Relaxed crystal structures

Co2MnAl (Fm-3m), relaxed in PBE:
{"group": "Fm-3m", "cell": {"a": 5.696}, "sites": [["Co", "8c", 0.25, 0.25, 0.25], ["Mn", "4a", 0, 0, 0], ["Al", "4b", 0.5, 0.5, 0.5]]}

Mn2BeAl (Fm-3m), relaxed in r2SCAN:
{"group": "Fm-3m", "cell": {"a": 5.834}, "sites": [["Mn", "8c", 0.25, 0.25, 0.25], ["Be", "4a", 0, 0, 0], ["Al", "4b", 0.5, 0.5, 0.5]]}

Mn2BeAl (Fm-3m), relaxed in r2SCAN:
{"group": "Fm-3m", "cell": {"a": 5.677}, "sites": [["Mn", "8c", 0.25, 0.25, 0.25], ["Be", "4a", 0, 0, 0], ["Al", "4b", 0.5, 0.5, 0.5]]}

Mn2CoAl (Fm-3m), relaxed in r2SCAN:
{"group": "Fm-3m", "cell": {"a": 5.916}, "sites": [["Mn", "8c", 0.25, 0.25, 0.25], ["Co", "4a", 0, 0, 0], ["Al", "4b", 0.5, 0.5, 0.5]]}
